Relaxed structures from a DFT study of Ti on C's site in SiC (P63mc)

They can include metastable forms and reference structures, such as a clean host or a free molecule. Learned potentials proposed many of the starting structures, and made any amorphous part.

A periodic cell (C91Si92Ti, charge +3, atomic moments summing to 0.7 μB), relaxed in r2SCAN:
184
Lattice="1.5389 7.9964 10.0772 10.7724 7.9964 0 -9.2335 10.6619 0" pbc="T T T"
Si 6.155 5.34 0.003
Si -1.543 7.99 0.011
Si 1.545 7.992 0.007
Si -3.08 10.656 0.007
Si 0 10.655 0.01
Si 3.077 10.659 0
Si -1.537 13.324 0.005
Si 1.543 13.321 0.004
C 1.695 2.756 1.77
C 0.005 5.331 1.882
C 3.103 5.354 1.877
C -4.619 7.996 1.885
C -1.54 7.993 1.894
C 1.544 7.996 1.891
C 4.628 8.007 1.888
C 7.709 8.006 1.904
C -6.155 10.664 1.882
C -3.078 10.659 1.89
C -0.001 10.659 1.891
C 3.071 10.662 1.886
C 6.107 10.699 1.86
C 9.248 10.657 1.885
C -4.586 13.334 1.883
C -1.531 13.319 1.888
C 1.544 13.319 1.888
C 4.607 13.336 1.879
C 7.697 13.327 1.886
C 0.006 15.933 1.862
C -3.066 16 1.891
C 3.074 15.998 1.883
C 1.538 18.677 1.887
Si 0.223 1.912 2.231
Si 7.596 9.827 2.398
Si -0.007 17.656 2.401
Si -1.534 4.467 2.522
Si 1.569 4.494 2.49
Si -3.079 7.115 2.519
Si 0.002 7.115 2.518
Si 3.085 7.12 2.516
Si 6.144 7.104 2.527
Si -4.61 9.769 2.517
Si -1.539 9.771 2.522
Si 1.534 9.772 2.52
Si 4.591 9.775 2.517
Si -6.099 12.438 2.493
Si -3.064 12.432 2.517
Si 0.005 12.431 2.522
Si 3.079 12.435 2.518
Si 6.144 12.471 2.512
Si -4.608 15.109 2.514
Si -1.551 15.079 2.521
Si 1.559 15.079 2.518
Si 4.618 15.108 2.513
Si 3.097 17.765 2.522
Ti 0.287 19.706 3.643
C 1.515 4.428 4.385
C 0 7.114 4.412
C 3.07 7.1 4.409
C -4.614 9.776 4.41
C -1.539 9.775 4.413
C 1.54 9.774 4.412
C 4.616 9.769 4.409
C 7.689 9.78 4.415
C -6.183 12.424 4.386
C -3.088 12.438 4.41
C -0.004 12.438 4.413
C 3.077 12.438 4.411
C 6.155 12.441 4.406
C 9.225 12.484 4.42
C -4.625 15.099 4.406
C -1.542 15.104 4.411
C 1.54 15.1 4.41
C 4.624 15.099 4.407
C 7.69 15.117 4.413
C 3.109 17.74 4.419
C -3.095 17.759 4.415
C -0.001 17.756 4.419
Si 0.004 5.356 5.043
Si -1.54 8.004 5.036
Si 1.536 8.002 5.034
Si 4.597 7.993 5.043
Si -3.074 10.661 5.037
Si -0.001 10.661 5.034
Si 3.07 10.665 5.036
Si 6.124 10.682 5.045
Si -4.623 13.329 5.034
Si -1.544 13.318 5.039
Si 1.535 13.316 5.038
Si 4.609 13.329 5.034
Si 7.665 13.363 5.049
Si -6.156 15.986 5.034
Si -3.088 15.975 5.045
Si 6.153 16 5.04
Si 4.636 18.65 5.044
Si 3.079 21.325 5.008
Si 0.002 15.948 5.055
Si 3.091 15.951 5.051
Si -1.612 18.614 5.102
Si 9.11 10.83 5.202
Si 1.619 18.464 5.208
C 1.538 7.997 6.921
C -3.08 10.662 6.926
C -0.001 10.663 6.923
C 3.081 10.665 6.922
C 6.162 10.658 6.92
C -4.629 13.323 6.915
C -1.545 13.326 6.924
C 1.537 13.329 6.924
C 4.62 13.334 6.915
C 7.69 13.331 6.932
C 10.771 13.326 6.927
C -6.166 15.986 6.916
C -3.083 15.988 6.926
C -0.003 15.99 6.933
C 3.077 15.986 6.933
C 6.155 15.997 6.926
C 9.232 15.993 6.925
C -4.62 18.654 6.924
C -1.545 18.652 6.948
C 4.613 18.656 6.924
C 3.039 21.299 6.892
C 1.541 18.63 7.008
C -0.019 21.336 7.002
Si -0.001 8.888 7.539
Si 3.076 8.885 7.543
Si -1.541 11.551 7.548
Si 1.536 11.553 7.542
Si 4.624 11.562 7.532
Si -7.694 16.885 7.549
Si 4.609 22.207 7.539
Si 7.665 11.572 7.598
Si -3.085 14.21 7.556
Si -0.006 14.205 7.56
Si 3.079 14.208 7.559
Si 6.151 14.227 7.558
Si 9.231 14.223 7.556
Si 1.54 16.838 7.605
Si -4.623 16.875 7.554
Si -1.547 16.863 7.575
Si 4.619 16.878 7.563
Si 7.694 16.884 7.552
Si -3.094 19.547 7.57
Si -0.012 19.537 7.591
Si 3.091 19.538 7.581
Si 6.153 19.546 7.551
Si 1.542 22.222 7.573
C 3.083 8.89 9.441
C -1.54 11.555 9.448
C 1.546 11.553 9.44
C 4.656 11.573 9.409
C -3.083 14.214 9.449
C 6.164 14.227 9.45
C -4.62 16.879 9.447
C 10.773 16.884 9.441
C 6.146 19.551 9.441
C 4.606 22.209 9.436
C 3.079 24.878 9.447
C -0.001 14.214 9.451
C 3.083 14.214 9.451
C 9.238 14.217 9.456
C -1.54 16.878 9.459
C 1.539 16.868 9.477
C 4.617 16.882 9.454
C 7.698 16.887 9.454
C -3.077 19.549 9.456
C -0.002 19.543 9.464
C 3.078 19.546 9.46
C -1.535 22.221 9.471
C 1.545 22.202 9.451
Si 1.538 8.001 10.034
Si 0.001 10.664 10.032
Si 3.128 10.693 9.976
Si 9.237 15.998 10.047
Si 7.681 18.672 10.038
Si 1.543 23.974 10.044
Si -1.541 13.333 10.07
Si 1.54 13.333 10.066
Si 4.63 13.34 10.063
Si -3.081 15.99 10.074
Si 6.156 15.998 10.074
Si -4.614 18.654 10.066
Si -3.068 21.328 10.074
Si 6.15 21.326 10.065
Si 4.618 23.986 10.065

A periodic cell (C47Si48Ti, atomic moments summing to 1.1 μB), relaxed in r2SCAN:
96
Lattice="0 0 10.0772 9.2335 5.3309 0 0 10.6619 0" pbc="T T T"
C 0.006 10.44 1.759
C 1.584 2.655 1.895
C 0.004 5.286 1.901
C 3.122 5.335 1.861
C 6.164 5.316 1.876
C 1.548 7.952 1.864
C 4.611 7.981 1.881
C 7.659 7.987 1.896
C 3.078 10.646 1.873
C 6.118 10.667 1.862
C 4.631 13.313 1.882
C 7.694 13.282 1.864
Si 0.005 1.539 2.038
Si 4.632 4.422 2.511
Si 1.63 4.459 2.472
Si 0.003 7.087 2.511
Si 3.082 7.098 2.507
Si 6.133 7.089 2.534
Si 1.554 9.724 2.491
Si 4.604 9.753 2.51
Si 7.607 9.797 2.473
Si 3.103 12.42 2.535
Si 6.157 12.429 2.508
Si 7.686 15.052 2.492
Ti 9.229 8.32 3.73
C 1.563 4.446 4.405
C 4.612 4.432 4.402
C 7.704 4.478 4.375
C 0.004 7.114 4.399
C 3.047 7.115 4.398
C 6.061 7.082 4.424
C 1.532 9.817 4.374
C 4.622 9.761 4.403
C 7.676 9.782 4.402
C 3.177 12.414 4.423
C 6.192 12.444 4.401
Si 9.23 5.561 4.902
Si 3.083 5.332 5.037
Si 6.147 5.316 5.024
Si 1.522 8.028 5.016
Si 4.573 7.994 5.04
Si 3.091 10.648 5.023
Si 6.154 10.662 5.036
Si 4.666 13.325 5.04
Si 7.716 13.354 5.016
Si 0.003 5.356 5.059
Si 1.719 2.626 5.17
Si 7.52 7.949 5.176
C 0.002 0.049 6.87
C 0.002 5.321 6.923
C 3.085 5.332 6.924
C 6.155 5.323 6.911
C 1.54 7.998 6.897
C 4.607 7.999 6.926
C 3.081 10.654 6.91
C 6.153 10.662 6.924
C 4.632 13.329 6.925
C 7.698 13.329 6.898
C 1.587 2.671 7.005
C 7.651 8.002 7.008
Si 1.543 6.221 7.545
Si 4.625 6.222 7.548
Si 0.003 8.898 7.489
Si 3.072 8.883 7.548
Si 4.614 11.552 7.547
Si 7.697 11.551 7.546
Si 6.168 14.213 7.549
Si 0.004 3.544 7.551
Si 3.113 3.564 7.588
Si 7.689 6.209 7.553
Si 6.128 8.895 7.589
Si 1.55 11.54 7.552
C 0.006 3.547 9.446
C 1.546 6.202 9.443
C 4.628 6.214 9.439
C 7.69 6.19 9.434
C 0.006 8.85 9.374
C 3.08 8.87 9.443
C 1.552 11.52 9.434
C 4.615 11.545 9.438
C 7.697 11.533 9.444
C 6.164 14.202 9.443
C 3.094 3.546 9.467
C 6.151 8.879 9.468
Si 1.538 7.981 10.049
Si 0.003 10.609 9.995
Si 7.704 13.312 10.049
Si 1.529 2.637 10.068
Si 0.004 5.31 10.065
Si 3.095 5.324 10.056
Si 6.159 5.316 10.065
Si 4.617 7.985 10.075
Si 7.714 7.969 10.07
Si 3.083 10.647 10.064
Si 6.145 10.656 10.057
Si 4.625 13.315 10.075

A periodic cell (C47Si48Ti, charge -1, atomic moments summing to 0.7 μB), relaxed in r2SCAN:
96
Lattice="0 0 10.0772 9.2335 5.3309 0 0 10.6619 0" pbc="T T T"
Si 4.643 7.978 0.004
Si 4.669 13.309 0.004
C 0.038 10.419 1.705
C 1.59 2.627 1.859
C 0.041 5.32 1.862
C 3.136 5.302 1.873
C 6.197 5.307 1.874
C 1.586 7.947 1.857
C 4.647 7.964 1.888
C 7.726 7.956 1.861
C 3.114 10.636 1.872
C 6.176 10.631 1.874
C 4.667 13.296 1.887
C 7.727 13.276 1.857
Si 0.041 1.498 2.083
Si 1.595 4.44 2.489
Si 4.665 4.411 2.514
Si 0.039 7.084 2.501
Si 3.11 7.075 2.516
Si 6.188 7.079 2.535
Si 1.585 9.717 2.491
Si 4.643 9.741 2.515
Si 7.717 9.773 2.492
Si 3.124 12.41 2.534
Si 6.199 12.405 2.517
Si 7.722 15.046 2.492
Ti 0.03 2.789 3.831
C 1.598 4.433 4.397
C 4.656 4.426 4.404
C 0.04 7.098 4.391
C 3.077 7.1 4.403
C 6.088 7.085 4.428
C 1.56 9.807 4.368
C 4.652 9.753 4.405
C 7.713 9.773 4.396
C 3.225 12.414 4.425
C 6.234 12.427 4.405
C 7.749 15.132 4.369
Si 0.035 0.322 4.867
Si 0.039 5.312 5.042
Si 3.111 5.309 5.027
Si 6.197 5.314 5.015
Si 1.554 8.024 5.001
Si 4.601 7.985 5.035
Si 3.115 10.643 5.013
Si 6.2 10.639 5.028
Si 4.711 13.316 5.035
Si 7.757 13.351 5.001
Si 1.777 2.635 5.23
Si 7.535 7.967 5.241
C 0.04 0.044 6.868
C 0.039 5.308 6.915
C 3.126 5.325 6.921
C 6.196 5.318 6.91
C 1.576 7.99 6.885
C 4.636 7.991 6.925
C 3.116 10.649 6.908
C 6.186 10.656 6.921
C 4.678 13.322 6.923
C 7.737 13.32 6.886
C 1.651 2.669 7.059
C 7.66 8.001 7.066
Si 0.041 3.527 7.538
Si 1.581 6.21 7.532
Si 4.661 6.214 7.545
Si 0.041 8.895 7.469
Si 3.103 8.876 7.541
Si 4.652 11.547 7.545
Si 7.733 11.541 7.533
Si 6.211 14.206 7.541
Si 3.168 3.562 7.597
Si 7.734 6.202 7.553
Si 6.145 8.895 7.6
Si 1.582 11.532 7.552
C 0.041 3.537 9.445
C 1.587 6.19 9.43
C 4.664 6.208 9.441
C 7.732 6.185 9.437
C 0.041 8.814 9.351
C 3.11 8.865 9.439
C 1.581 11.515 9.437
C 4.649 11.539 9.441
C 7.727 11.52 9.431
C 6.205 14.196 9.44
C 3.152 3.549 9.472
C 6.162 8.88 9.474
Si 1.574 7.965 10.042
Si 0.039 10.566 9.956
Si 7.739 13.294 10.042
Si 1.586 2.647 10.052
Si 0.04 5.309 10.054
Si 3.131 5.316 10.069
Si 6.197 5.311 10.065
Si 7.728 7.978 10.054
Si 3.114 10.642 10.065
Si 6.181 10.647 10.07

A periodic cell (C47Si48Ti, charge +2), relaxed in r2SCAN:
96
Lattice="0 0 10.0772 9.2335 5.3309 0 0 10.6619 0" pbc="T T T"
Si 0.014 5.331 0.002
Si 1.555 7.988 0.014
Si 3.093 10.66 0.002
Si 6.164 10.666 0.014
C 1.712 2.756 1.775
C 0.024 0.019 1.915
C 0.019 5.327 1.89
C 6.183 5.337 1.915
C 3.113 5.35 1.883
C 1.55 7.997 1.901
C 4.594 8.024 1.88
C 7.731 7.992 1.914
C 3.093 10.666 1.89
C 6.171 10.657 1.901
C 4.659 13.334 1.884
C 7.715 13.28 1.881
Si 0.248 1.911 2.265
Si 6.087 7.149 2.449
Si 7.704 15.011 2.449
Si 4.625 4.438 2.528
Si 1.576 4.484 2.503
Si 0.027 7.095 2.531
Si 3.079 7.11 2.532
Si 1.575 9.764 2.544
Si 4.627 9.789 2.53
Si 7.713 9.794 2.544
Si 3.14 12.437 2.504
Si 6.166 12.425 2.533
Ti 8.046 6.414 3.733
C 3.041 1.756 4.392
C 1.511 4.408 4.391
C 4.599 4.423 4.416
C 0.007 7.111 4.422
C 3.087 7.076 4.423
C 6.152 7.106 4.431
C 1.608 9.704 4.434
C 4.631 9.764 4.422
C 7.677 9.854 4.433
C 6.141 12.449 4.423
C 7.698 15.088 4.431
Si 1.436 2.598 4.963
Si 4.591 2.652 5.042
Si 0.009 5.343 5.049
Si 3.062 5.303 5.041
Si 3.102 10.65 5.049
Si 6.091 5.283 5.103
Si 1.562 7.95 5.062
Si 4.604 7.996 5.062
Si 6.136 10.691 5.062
Si 7.696 13.303 5.063
Si 7.619 8.177 5.187
Si 0.127 10.491 5.187
C 1.498 2.632 6.881
C 0.006 5.325 6.932
C 3.073 5.322 6.918
C 1.542 7.981 6.944
C 4.616 7.988 6.942
C 3.084 10.655 6.933
C 6.152 10.657 6.944
C 4.615 13.313 6.918
C 7.696 13.317 6.943
C 6.152 5.319 6.955
C 7.674 8.012 7.01
C 0.012 10.622 7.01
Si 3.077 3.544 7.509
Si 0.005 3.558 7.571
Si 1.544 6.208 7.569
Si 4.607 6.212 7.572
Si 7.696 6.21 7.575
Si 0.006 8.846 7.603
Si 3.076 8.878 7.567
Si 6.133 8.895 7.603
Si 1.554 11.538 7.572
Si 4.618 11.545 7.569
Si 7.697 11.537 7.566
Si 6.153 14.195 7.572
C 3.116 3.567 9.396
C 0.02 3.553 9.459
C 1.553 6.215 9.461
C 4.632 6.223 9.464
C 7.706 6.216 9.466
C 0.013 8.871 9.487
C 3.081 8.887 9.457
C 6.159 8.89 9.486
C 7.706 11.537 9.456
C 1.557 11.555 9.459
C 4.629 11.55 9.461
C 6.175 14.213 9.464
Si 1.6 2.692 9.994
Si 3.093 5.331 10.066
Si 6.168 5.329 10.073
Si 4.613 8.005 10.068
Si 7.707 7.994 10.067
Si 0.013 10.659 10.067
Si 4.632 13.327 10.066
Si 7.707 13.306 10.069

A periodic cell (C47Si48Ti, charge +4, net moment 2 μB), relaxed in HSE06:
96
Lattice="0 0 10.0772 9.2335 5.3309 0 0 10.6619 0" pbc="T T T"
Si 0.011 5.341 0.004
Si 3.088 5.344 0.001
Si 1.551 7.995 0.01
Si 3.092 10.666 0.004
Si 6.16 10.673 0.01
Si 4.633 13.33 0.001
C 1.676 2.745 1.816
C 0.013 5.324 1.896
C 6.181 5.346 1.931
C 3.101 5.352 1.895
C 9.229 5.352 1.914
C 1.534 8.008 1.9
C 4.56 8.043 1.869
C 7.711 7.982 1.914
C 3.079 10.677 1.896
C 6.164 10.651 1.9
C 4.647 13.337 1.895
C 7.707 13.255 1.869
Si 0.178 1.88 2.089
Si 6.027 7.166 2.409
Si 7.68 14.964 2.409
Si 4.611 4.439 2.536
Si 1.565 4.487 2.513
Si 0.023 7.091 2.53
Si 3.057 7.117 2.529
Si 1.567 9.771 2.537
Si 4.613 9.803 2.53
Si 7.707 9.799 2.537
Si 3.129 12.439 2.513
Si 6.153 12.417 2.529
Ti 7.915 6.346 3.613
C 3.054 1.766 4.405
C 1.518 4.428 4.405
C 4.6 4.433 4.423
C 0.007 7.115 4.421
C 3.086 7.099 4.419
C 6.16 7.121 4.421
C 1.583 9.75 4.429
C 4.626 9.777 4.421
C 7.696 9.823 4.429
C 6.151 12.449 4.419
C 7.707 15.101 4.421
Si 1.609 2.706 5.079
Si 3.073 5.33 5.058
Si 6.077 5.286 5.12
Si 0.009 5.352 5.064
Si 1.553 7.965 5.066
Si 4.586 8.019 5.067
Si 3.1 10.659 5.064
Si 6.135 10.69 5.065
Si 4.613 13.323 5.058
Si 7.699 13.29 5.067
Si 7.584 8.176 5.198
Si 0.1 10.477 5.198
C 1.521 2.655 6.927
C 0.007 5.336 6.938
C 3.078 5.336 6.93
C 1.542 7.994 6.941
C 4.62 7.997 6.941
C 3.086 10.665 6.938
C 6.155 10.665 6.941
C 4.621 13.325 6.931
C 7.697 13.329 6.941
C 6.154 5.33 6.96
C 7.692 8.01 6.997
C 0.011 10.652 6.997
Si 3.103 3.568 7.546
Si 0.01 3.579 7.581
Si 1.545 6.221 7.577
Si 4.608 6.226 7.58
Si 7.69 6.217 7.576
Si 0.008 8.85 7.596
Si 3.075 8.889 7.568
Si 6.13 8.908 7.596
Si 1.566 11.546 7.58
Si 7.697 11.545 7.569
Si 4.622 11.554 7.577
Si 6.157 14.204 7.58
C 3.118 3.577 9.427
C 1.551 0.9 9.466
C 0.016 3.559 9.466
C 1.549 6.223 9.467
C 4.629 6.23 9.471
C 7.7 6.222 9.461
C 0.007 8.877 9.479
C 3.073 8.897 9.454
C 6.152 8.895 9.479
C 7.703 11.54 9.454
C 4.625 11.557 9.466
C 6.171 14.22 9.471
Si 1.598 2.7 9.991
Si 7.693 8.003 10.032
Si 0.005 10.657 10.032
Si 6.162 5.335 10.067
Si 4.599 8.013 10.054
Si 7.7 13.303 10.054

A periodic cell (C47Si48Ti, charge +3, net moment 1 μB), relaxed in HSE06:
96
Lattice="0 0 10.0772 9.2335 5.3309 0 0 10.6619 0" pbc="T T T"
Si 0.008 5.335 -0.001
Si 1.547 7.993 0.01
Si 3.086 10.665 -0.001
Si 6.157 10.669 0.01
C 1.702 2.759 1.783
C 0.001 0.025 1.908
C 0.012 5.324 1.891
C 6.18 5.344 1.921
C 3.107 5.356 1.885
C 1.537 8.006 1.9
C 4.571 8.037 1.873
C 7.716 7.984 1.906
C 3.079 10.675 1.891
C 6.164 10.654 1.9
C 4.653 13.338 1.885
C 7.707 13.265 1.873
Si 0.232 1.912 2.246
Si 6.055 7.164 2.414
Si 7.692 14.988 2.414
Si 4.617 4.442 2.528
Si 1.572 4.489 2.502
Si 0.021 7.091 2.527
Si 3.064 7.117 2.525
Si 1.556 9.776 2.535
Si 4.613 9.8 2.527
Si 7.706 9.787 2.535
Si 3.135 12.444 2.501
Si 6.157 12.421 2.525
Ti 7.982 6.384 3.646
C 3.048 1.764 4.393
C 1.514 4.422 4.393
C 4.599 4.432 4.416
C 0.002 7.111 4.419
C 3.082 7.094 4.417
C 6.155 7.113 4.423
C 1.573 9.748 4.431
C 4.62 9.773 4.419
C 7.69 9.815 4.43
C 6.146 12.446 4.417
C 7.699 15.099 4.423
Si 1.524 2.657 5.007
Si 4.599 2.658 5.046
Si 3.064 5.319 5.046
Si 0.006 5.343 5.054
Si 6.085 5.289 5.105
Si 1.548 7.963 5.061
Si 4.59 8.011 5.062
Si 3.092 10.659 5.054
Si 6.132 10.686 5.061
Si 7.694 13.295 5.061
Si 7.564 8.164 5.215
Si 0.079 10.466 5.214
C 1.501 2.643 6.892
C 0.001 5.33 6.932
C 3.07 5.33 6.919
C 1.535 7.989 6.939
C 4.613 7.994 6.939
C 3.078 10.662 6.932
C 6.149 10.66 6.939
C 4.613 13.319 6.919
C 7.691 13.324 6.939
C 6.148 5.325 6.953
C 7.675 8.009 7.013
C 0.002 10.636 7.013
Si 3.083 3.556 7.521
Si 0.004 3.568 7.576
Si 1.539 6.215 7.57
Si 4.603 6.219 7.573
Si 7.684 6.212 7.584
Si 0.001 8.845 7.605
Si 3.069 8.885 7.565
Si 6.123 8.904 7.605
Si 1.554 11.544 7.576
Si 7.692 11.541 7.565
Si 4.614 11.551 7.57
Si 6.149 14.201 7.573
C 3.112 3.572 9.403
C 1.548 0.898 9.46
C 0.013 3.556 9.46
C 1.546 6.221 9.461
C 4.626 6.229 9.464
C 7.697 6.22 9.466
C 0.005 8.876 9.483
C 3.071 8.893 9.453
C 6.152 8.893 9.483
C 7.7 11.539 9.453
C 4.622 11.554 9.461
C 6.169 14.217 9.464
Si 1.594 2.696 9.993
Si 0.003 0.001 10.057
Si 3.087 5.338 10.067
Si 6.16 5.333 10.067
Si 4.601 8.011 10.058
Si 7.697 7.997 10.057
Si 4.628 13.33 10.067
Si 7.699 13.305 10.058

A periodic cell (C47Si48Ti, charge +2), relaxed in HSE06:
96
Lattice="0 0 10.0772 9.2335 5.3309 0 0 10.6619 0" pbc="T T T"
Si 3.078 5.349 0.013
Si 6.15 5.343 0.002
Si 9.229 10.676 0.002
Si 7.688 13.333 0.013
C 7.525 8.104 1.775
C 1.51 2.668 1.92
C 4.646 2.709 1.881
C 3.069 5.341 1.901
C 6.15 5.35 1.891
C 9.224 5.369 1.919
C 1.525 7.963 1.881
C 4.582 8.018 1.883
C 3.057 10.683 1.913
C 6.128 10.696 1.883
C 9.222 10.672 1.89
C 7.69 13.346 1.9
Si 8.989 7.258 2.262
Si 3.154 1.831 2.449
Si 1.536 9.693 2.448
Si 1.526 4.474 2.543
Si 4.612 4.474 2.53
Si 7.668 4.452 2.543
Si 3.072 7.11 2.53
Si 6.098 7.121 2.506
Si 4.613 9.784 2.527
Si 7.662 9.83 2.504
Si 9.211 12.439 2.53
Si 6.158 12.456 2.529
Ti 1.203 1.088 3.725
C 3.083 1.788 4.43
C 4.61 4.45 4.42
C 1.567 4.536 4.431
C 3.1 7.145 4.421
C 6.2 7.101 4.395
C 1.539 9.776 4.428
C 4.641 9.768 4.416
C 7.734 9.752 4.394
C 6.145 12.416 4.419
C 9.23 12.454 4.421
C 7.635 15.048 4.432
Si 7.798 7.946 4.97
Si 4.65 7.997 5.041
Si 6.18 10.645 5.041
Si 4.631 2.682 5.062
Si 6.142 5.33 5.051
Si 0.003 5.357 5.05
Si 3.105 5.379 5.06
Si 1.54 7.989 5.063
Si 3.149 10.632 5.1
Si 7.674 13.294 5.06
Si 1.624 2.861 5.186
Si 9.114 15.832 5.191
C 4.625 2.671 6.943
C 0.004 5.338 6.933
C 3.092 5.343 6.943
C 6.159 5.338 6.934
C 1.546 8.001 6.943
C 4.628 7.999 6.919
C 7.745 7.976 6.885
C 6.168 10.665 6.918
C 7.699 13.324 6.943
C 1.569 2.696 7.01
C 3.087 10.666 6.952
C 9.23 15.966 7.013
Si 6.169 8.887 7.51
Si 1.547 0.895 7.575
Si 0.006 3.572 7.574
Si 3.111 3.58 7.603
Si 6.168 3.561 7.567
Si 1.548 6.22 7.567
Si 4.627 6.23 7.57
Si 7.69 6.22 7.574
Si 0.002 8.857 7.604
Si 3.09 8.881 7.57
Si 4.635 11.557 7.57
Si 7.699 11.551 7.569
C 6.128 8.912 9.396
C 1.539 0.9 9.468
C 3.085 3.572 9.487
C 6.164 3.57 9.457
C 1.539 6.221 9.457
C 4.616 6.233 9.462
C 7.689 6.237 9.462
C 3.07 8.896 9.463
C 9.225 8.898 9.462
C 4.613 11.568 9.463
C 7.692 11.56 9.461
C 9.231 14.216 9.488
Si 7.643 8.037 9.992
Si 1.536 2.677 10.07
Si 4.63 2.687 10.068
Si 9.231 5.343 10.07
Si 1.536 7.989 10.068
Si 4.61 8.01 10.065
Si 3.075 10.674 10.071
Si 6.15 10.676 10.065

A periodic cell (C47Si48Ti, charge +1, net moment 1 μB), relaxed in HSE06:
96
Lattice="0 0 10.0772 9.2335 5.3309 0 0 10.6619 0" pbc="T T T"
Si 0.014 5.336 0
Si 6.174 5.339 0.003
Si 1.555 7.994 0.013
Si 3.091 10.668 0
Si 6.163 10.673 0.013
C 1.719 2.767 1.756
C 0.031 0.021 1.913
C 0.019 5.334 1.888
C 3.117 5.355 1.88
C 6.196 5.352 1.919
C 1.555 8.002 1.899
C 4.594 8.031 1.874
C 7.73 8.009 1.912
C 3.092 10.673 1.887
C 6.171 10.669 1.899
C 4.66 13.346 1.88
C 7.716 13.287 1.874
Si 0.247 1.917 2.242
Si 1.577 4.487 2.502
Si 4.636 4.451 2.529
Si 0.028 7.101 2.528
Si 3.083 7.116 2.53
Si 6.091 7.166 2.475
Si 1.569 9.773 2.545
Si 4.627 9.797 2.528
Si 7.711 9.796 2.545
Si 3.138 12.445 2.502
Si 6.167 12.436 2.53
Si 7.714 15.016 2.476
Ti 8.111 6.459 3.744
C 3.028 1.764 4.388
C 1.505 4.402 4.388
C 4.609 4.436 4.416
C 0.007 7.115 4.42
C 3.091 7.076 4.42
C 6.146 7.117 4.418
C 1.605 9.702 4.436
C 4.628 9.773 4.42
C 7.668 9.863 4.436
C 6.137 12.463 4.419
C 7.7 15.088 4.418
Si 1.362 2.561 4.919
Si 4.581 2.663 5.031
Si 0.006 5.345 5.041
Si 3.06 5.298 5.031
Si 3.095 10.656 5.04
Si 6.124 5.31 5.087
Si 1.565 7.953 5.054
Si 4.616 7.996 5.051
Si 6.134 10.702 5.054
Si 7.696 13.323 5.051
Si 7.639 8.168 5.191
Si 0.122 10.525 5.19
C 1.486 2.633 6.866
C 0.006 5.33 6.928
C 3.074 5.326 6.911
C 6.161 5.331 6.948
C 1.542 7.983 6.939
C 4.614 7.997 6.938
C 3.082 10.664 6.928
C 6.148 10.667 6.939
C 4.613 13.322 6.911
C 7.696 13.321 6.938
C 7.664 8.029 7.022
C 0.015 10.616 7.021
Si 3.066 3.544 7.492
Si 0.002 3.561 7.569
Si 1.545 6.212 7.564
Si 4.612 6.219 7.563
Si 7.703 6.221 7.569
Si 0.007 8.847 7.602
Si 3.074 8.885 7.56
Si 6.129 8.906 7.603
Si 1.549 11.544 7.569
Si 7.696 11.542 7.56
Si 4.616 11.555 7.564
Si 6.155 14.208 7.563
C 3.12 3.575 9.38
C 1.558 0.9 9.457
C 0.022 3.56 9.457
C 1.555 6.221 9.458
C 4.635 6.23 9.459
C 7.71 6.225 9.468
C 0.013 8.872 9.486
C 3.079 8.895 9.452
C 6.153 8.899 9.486
C 7.706 11.542 9.452
C 4.628 11.559 9.458
C 6.176 14.222 9.459
Si 1.605 2.701 9.985
Si 4.633 2.676 10.062
Si 3.097 5.336 10.062
Si 4.611 8.011 10.068
Si 7.704 8.005 10.073
Si 0.015 10.662 10.073
Si 7.707 13.311 10.068

A periodic cell (C47Si48Ti, net moment 2 μB), relaxed in HSE06:
96
Lattice="0 0 10.0772 9.2335 5.3309 0 0 10.6619 0" pbc="T T T"
Si 0.013 5.336 0.005
Si 1.558 7.991 0.019
Si 4.617 8.008 0.006
Si 7.702 8.003 0
Si 0.011 10.662 0
Si 3.091 10.668 0.005
Si 6.162 10.678 0.019
Si 7.707 13.319 0.006
C 1.735 2.776 1.738
C 0.034 0.027 1.907
C 0.017 5.339 1.89
C 6.156 5.329 1.877
C 3.109 5.358 1.877
C 1.566 8 1.903
C 4.627 8.021 1.891
C 7.737 8.009 1.907
C 3.095 10.669 1.89
C 6.174 10.68 1.903
C 4.658 13.337 1.877
C 7.723 13.32 1.891
Si 0.257 1.923 2.208
Si 4.626 4.445 2.515
Si 1.574 4.484 2.508
Si 0.028 7.112 2.531
Si 3.101 7.115 2.534
Si 6.138 7.115 2.494
Si 1.569 9.772 2.547
Si 4.635 9.793 2.531
Si 7.71 9.797 2.547
Si 3.133 12.445 2.508
Si 6.176 12.452 2.534
Si 7.694 15.083 2.494
Ti 8.264 6.548 3.853
C 3.022 1.767 4.389
C 1.505 4.395 4.389
C 4.619 4.442 4.407
C 0.013 7.119 4.422
C 3.106 7.069 4.423
C 6.172 7.123 4.426
C 1.631 9.676 4.435
C 4.635 9.777 4.422
C 7.659 9.899 4.435
C 6.138 12.479 4.423
C 7.718 15.108 4.426
Si 1.273 2.51 4.894
Si 4.573 2.669 5.022
Si 0.014 5.347 5.035
Si 3.062 5.288 5.022
Si 4.636 7.994 5.047
Si 3.101 10.662 5.036
Si 7.704 13.342 5.047
Si 6.146 5.323 5.07
Si 1.579 7.941 5.054
Si 6.13 10.721 5.054
Si 7.623 8.225 5.222
Si 0.164 10.482 5.221
C 1.486 2.632 6.872
C 0.006 5.331 6.929
C 3.075 5.325 6.905
C 6.163 5.332 6.939
C 1.546 7.98 6.943
C 4.615 7.999 6.937
C 3.083 10.664 6.929
C 6.147 10.672 6.943
C 4.613 13.324 6.905
C 7.698 13.321 6.937
C 0.022 10.603 7.05
C 7.657 8.041 7.05
Si 3.061 3.542 7.483
Si 0.007 3.56 7.574
Si 1.548 6.209 7.562
Si 4.614 6.219 7.554
Si 7.706 6.223 7.564
Si 0.009 8.841 7.613
Si 3.078 8.884 7.563
Si 6.124 8.911 7.614
Si 1.55 11.549 7.573
Si 7.697 11.546 7.563
Si 4.615 11.559 7.562
Si 6.156 14.209 7.554
C 3.126 3.579 9.37
C 4.629 6.235 9.449
C 6.177 14.215 9.449
C 0.022 3.563 9.462
C 1.554 6.219 9.458
C 7.704 6.222 9.466
C 0.018 8.865 9.494
C 3.083 8.893 9.457
C 6.149 8.906 9.494
C 7.706 11.547 9.457
C 1.56 11.561 9.461
C 4.626 11.56 9.458
Si 1.613 2.706 9.98
Si 4.632 2.677 10.061
Si 3.098 5.335 10.061
Si 6.16 5.331 10.067
